Relaxed surfaces of Sn3Ti4C4Ta2 (R3m)

Miller indices refer to the conventional cell with roughly a = 3.2 Å, c = 64.6 Å. A slab's termination, or an adsorbate's site, needn't be the most stable one. Unless it was free, the lattice is the bulk crystal's, which may come from another functional.

A (0001) slab (4 C, 3 Sn, 2 Ta and 4 Ti atoms), relaxed in r2SCAN with the first 7 atoms held:
13
Lattice="3.1566 0 0 -1.5783 2.7337 0 0 0 33.7601" pbc="T T F"
Sn 0 0 6.007
Ti 0 1.822 8.489
C 1.578 0.911 9.584
Ta 0 0 10.874
C 0 1.822 12.186
Ta 1.578 0.911 13.506
C 0 0 14.788
Ti 0 1.822 15.896
Sn 1.578 0.911 18.21
Ti 0 1.822 20.536
C 0 0 21.657
Ti 1.578 0.911 22.76
Sn 0 1.822 25.275

A (0001) slab with CO added as an adsorbate (17 C, 1 O, 12 Sn, 8 Ta and 16 Ti atoms), relaxed in r2SCAN with the first 28 atoms held:
54
Lattice="6.3131 0 0 -3.1566 5.4673 0 0 0 33.7601" pbc="T T F"
Sn 0 0 6.007
Sn 3.157 0 6.007
Sn -1.578 2.734 6.007
Sn 1.578 2.734 6.007
Ti 0 1.822 8.489
Ti 3.157 1.822 8.489
Ti -1.578 4.556 8.489
Ti 1.578 4.556 8.489
C 1.578 0.911 9.584
C 4.735 0.911 9.584
C 0 3.645 9.584
C 3.157 3.645 9.584
Ta 0 0 10.874
Ta 3.157 0 10.874
Ta -1.578 2.734 10.874
Ta 1.578 2.734 10.874
C 0 1.822 12.186
C 3.157 1.822 12.186
C -1.578 4.556 12.186
C 1.578 4.556 12.186
Ta 1.578 0.911 13.506
Ta 4.735 0.911 13.506
Ta 0 3.645 13.506
Ta 3.157 3.645 13.506
C 0 0 14.788
C 3.157 0 14.788
C -1.578 2.734 14.788
C 1.578 2.734 14.788
Ti -0.001 1.822 15.897
Ti 3.158 1.822 15.897
Ti -1.578 4.556 15.896
Ti 1.578 4.557 15.897
Sn 1.578 0.908 18.214
Sn 4.735 0.909 18.219
Sn -0.001 3.643 18.214
Sn 3.157 3.643 18.214
Ti 0.007 1.822 20.545
Ti 3.149 1.822 20.545
Ti 1.578 4.544 20.546
Ti -1.578 4.551 20.552
C 1.578 2.729 21.671
C 4.735 2.732 21.664
C -0.003 5.462 21.663
C 3.159 5.462 21.663
Ti 4.735 0.908 22.741
Ti 1.578 0.904 22.788
Ti -0.001 3.641 22.791
Ti 3.158 3.641 22.791
Sn -0.047 1.79 25.167
Sn 3.204 1.79 25.167
Sn -1.578 4.558 25.226
Sn 1.578 4.606 25.175
C 1.578 2.714 26.795
O 1.578 2.696 27.959

A (0001) slab with CO added as an adsorbate (17 C, 1 O, 12 Sn, 8 Ta and 16 Ti atoms), relaxed in r2SCAN with the first 24 atoms held:
54
Lattice="6.3131 0 0 -3.1566 5.4673 0 0 0 33.7601" pbc="T T F"
Sn 0 1.822 5.998
Sn 3.157 1.822 5.998
Sn -1.578 4.556 5.998
Sn 1.578 4.556 5.998
Ti 1.578 0.911 8.511
Ti 4.735 0.911 8.511
Ti 0 3.645 8.511
Ti 3.157 3.645 8.511
C 0 0 9.614
C 3.157 0 9.614
C -1.578 2.734 9.614
C 1.578 2.734 9.614
Ti 0 1.822 10.736
Ti 3.157 1.822 10.736
Ti -1.578 4.556 10.736
Ti 1.578 4.556 10.736
Sn 1.578 0.911 13.052
Sn 4.735 0.911 13.052
Sn 0 3.645 13.052
Sn 3.157 3.645 13.052
Ti 0 1.822 15.367
Ti 3.157 1.822 15.367
Ti -1.578 4.556 15.367
Ti 1.578 4.556 15.367
C 0 0 16.472
C 3.157 0 16.474
C -1.578 2.734 16.474
C 1.578 2.734 16.474
Ta 1.579 0.912 17.761
Ta 4.734 0.912 17.761
Ta 0 3.645 17.758
Ta 3.157 3.644 17.761
C 0 1.823 19.073
C 3.157 1.823 19.069
C -1.578 4.556 19.073
C 1.578 4.556 19.073
Ta 0 0 20.394
Ta -1.577 2.735 20.387
Ta 1.577 2.735 20.387
Ta 0 5.465 20.387
C 1.577 0.911 21.678
C 4.736 0.911 21.678
C 0 3.645 21.68
C 3.157 3.647 21.678
Ti 3.157 1.824 22.748
Ti 0 1.82 22.789
Ti -1.581 4.559 22.79
Ti 1.581 4.559 22.79
Sn 1.622 2.707 25.148
Sn 4.691 2.707 25.148
Sn 0 0 25.218
Sn 3.157 0.05 25.152
C 0 3.627 26.795
O 0 3.613 27.959
